Relaxed crystal structures

Rb2SnCl4 (C2/m), relaxed in r2SCAN+rVV10:
{"group": "C2/m", "cell": {"a": 12.62, "b": 4.313, "c": 8.714, "beta": 115.24}, "sites": [["Rb", "4i", 0.3439, 0, 0.3285], ["Sn", "2a", 0, 0, 0], ["Cl", "4i", 0.0672, 0, 0.352], ["Cl", "4i", 0.3384, 0, 0.9405]]}

SnCl2 (Pnma), relaxed in r2SCAN+rVV10:
{"group": "Pnma", "cell": {"a": 7.828, "b": 4.315, "c": 9.305}, "sites": [["Sn", "4c", 0.2305, 0.25, 0.0708], ["Cl", "4c", 0.143, 0.25, 0.4223], ["Cl", "4c", 0.0226, 0.25, 0.848]]}

RbSn2Cl5 (I4/mcm), relaxed in r2SCAN+rVV10:
{"group": "I4/mcm", "cell": {"a": 7.993, "c": 14.041}, "sites": [["Rb", "4a", 0, 0, 0.25], ["Sn", "8h", 0.1755, 0.6755, 0], ["Cl", "4c", 0, 0, 0], ["Cl", "16l", 0.1663, 0.6663, 0.3664]]}

RbCl3 (Pnma), relaxed in r2SCAN+rVV10:
{"group": "Pnma", "cell": {"a": 9.142, "b": 5.891, "c": 8.616}, "sites": [["Rb", "4c", 0.8191, 0.25, 0.4558], ["Cl", "4c", 0.1721, 0.25, 0.3805], ["Cl", "4c", 0.3781, 0.25, 0.5625], ["Cl", "4c", 0.5575, 0.25, 0.7309]]}

RbCl3 (R-3m), relaxed in r2SCAN+rVV10:
{"group": "R-3m", "cell": {"a": 5.876, "c": 11.156}, "sites": [["Rb", "3a", 0, 0, 0], ["Cl", "3b", 0, 0, 0.5], ["Cl", "6c", 0, 0, 0.2942]]}

RbCl5 (I4/mmm), relaxed in r2SCAN+rVV10:
{"group": "I4/mmm", "cell": {"a": 4.687, "c": 17.84}, "sites": [["Rb", "2a", 0, 0, 0], ["Cl", "2b", 0, 0, 0.5], ["Cl", "4e", 0, 0, 0.231], ["Cl", "4e", 0, 0, 0.3447]]}

RbCl5 (P63/mmc), relaxed in r2SCAN+rVV10:
{"group": "P6_3/mmc", "cell": {"a": 5.793, "c": 12.459}, "sites": [["Rb", "2a", 0, 0, 0], ["Cl", "2c", "1/3", "2/3", 0.25], ["Cl", "4f", "1/3", "2/3", 0.066], ["Cl", "4f", "1/3", "2/3", 0.6687]]}

RbCl3 (P63/mmc), relaxed in r2SCAN+rVV10:
{"group": "P6_3/mmc", "cell": {"a": 5.748, "c": 7.83}, "sites": [["Rb", "2a", 0, 0, 0], ["Cl", "2c", "1/3", "2/3", 0.25], ["Cl", "4f", "1/3", "2/3", 0.547]]}

RbCl5 (Cm), relaxed in r2SCAN+rVV10:
{"group": "Cm", "cell": {"a": 7.915, "b": 6.361, "c": 7.448, "beta": 105.31}, "sites": [["Rb", "2a", 0, 0, 0], ["Cl", "2a", 0.5656, 0, 0.8744], ["Cl", "2a", 0.4415, 0, 0.1341], ["Cl", "2a", 0.3332, 0, 0.3802], ["Cl", "2a", 0.0078, 0, 0.479], ["Cl", "2a", 0.7817, 0, 0.5587]]}

RbCl5 (Cm), relaxed in r2SCAN+rVV10:
{"group": "Cm", "cell": {"a": 7.842, "b": 6.226, "c": 8.261, "beta": 115.82}, "sites": [["Rb", "2a", 0, 0, 0], ["Cl", "2a", 0.5468, 0, 0.8755], ["Cl", "2a", 0.4781, 0, 0.1399], ["Cl", "2a", 0.4155, 0, 0.3719], ["Cl", "2a", 0.1417, 0, 0.6671], ["Cl", "2a", 0.8534, 0, 0.561]]}
